Relaxed structures: Pm-3m LuPd(110) on P41212 SiO2(100)

2 cells of LuPd(110) on 1 of SiO2(100), with [1-10] along [010]; the film is strained by +3.2% and +0.9% in the plane and −1.9% along its normal. The learned potential PET-MAD placed the film on the substrate, for up to three pairs of terminations. DFT then relaxed up to 6 Å on each side of the interface, with the rest of the substrate held and the rest of the film rigid, and the same atoms of each slab alone.

The strained slab of Pm-3m LuPd(110) alone (10 Lu and 10 Pd atoms), relaxed in r2SCAN+rVV10:
20
Lattice="4.9536 0 0 0 6.8552 0 0 0 22.4" pbc="T T F"
Lu 3.809 2.581 6.449
Lu 3.809 6.009 6.449
Pd 1.33 0.867 6.704
Pd 1.33 4.294 6.704
Pd 3.809 0.867 8.736
Pd 3.809 4.295 8.736
Lu 1.333 2.58 8.834
Lu 1.333 6.008 8.834
Pd 1.335 0.866 11.199
Lu 3.812 2.58 11.199
Pd 1.335 4.294 11.199
Lu 3.812 6.008 11.199
Lu 1.327 2.58 13.51
Lu 1.327 6.007 13.51
Pd 3.803 0.868 13.626
Pd 3.803 4.295 13.626
Pd 1.316 0.87 15.692
Pd 1.316 4.298 15.692
Lu 3.8 2.585 15.899
Lu 3.8 6.013 15.899

The interface (10 Lu, 32 O, 10 Pd and 16 Si atoms), relaxed in r2SCAN+rVV10:
68
Lattice="4.9536 0 0 0 6.8552 0 0 0 44.8" pbc="T T F"
O 3.676 0.324 6.797
Si 3.956 0.175 8.274
O 0.573 6.581 8.743
O 3.128 5.717 9.056
O 3.649 1.395 9.344
Si 1.604 5.606 9.348
O 1.16 4.533 10.397
Si 3.381 1.703 10.882
O 1.815 2.079 11.116
O 4.274 2.967 11.362
Si 0.876 3.332 11.473
O 3.744 0.414 11.795
O 1.174 3.877 12.947
Si 3.989 0 13.342
O 0.569 6.405 13.552
O 3.046 5.591 13.68
Si 1.513 5.141 13.89
O 3.651 1.264 14.286
O 1.302 4.691 15.424
Si 3.441 1.714 15.819
O 1.908 2.164 16.029
O 4.385 2.978 16.157
Si 0.964 3.428 16.367
O 3.779 0.45 16.762
O 1.174 3.877 17.9
Si 3.989 0 18.296
O 0.569 6.405 18.506
O 3.046 5.591 18.634
Si 1.513 5.141 18.844
O 3.651 1.264 19.239
O 1.302 4.691 20.377
Si 3.441 1.714 20.773
O 1.908 2.164 20.983
O 4.385 2.978 21.111
Si 0.964 3.428 21.321
O 3.811 0.578 21.852
O 1.163 3.837 22.857
O 3.214 5.401 23.272
Si 4.091 6.765 23.295
O 0.724 6.416 23.357
Si 1.675 5.143 23.641
O 3.621 0.719 24.605
O 1.575 4.757 25.212
O 4.628 2.841 25.518
Si 1.069 3.449 25.99
Si 3.736 1.518 26.058
O 2.185 2.26 26.183
O 0.974 3.98 27.533
Pd 4.232 0.66 28.332
Lu 1.8 5.731 28.409
Lu 1.869 2.242 28.505
Pd 4.059 4.033 28.869
Pd 1.778 0.529 30.785
Lu 4.28 2.247 30.906
Pd 1.919 4.052 30.88
Lu 4.262 5.782 30.884
Pd 4.226 0.594 33.257
Lu 1.749 2.307 33.257
Pd 4.226 4.021 33.257
Lu 1.749 5.735 33.257
Lu 4.217 2.307 35.568
Lu 4.217 5.735 35.568
Pd 1.74 0.595 35.684
Pd 1.74 4.022 35.684
Pd 4.206 0.598 37.75
Pd 4.206 4.025 37.75
Lu 1.736 2.312 37.958
Lu 1.736 5.74 37.958
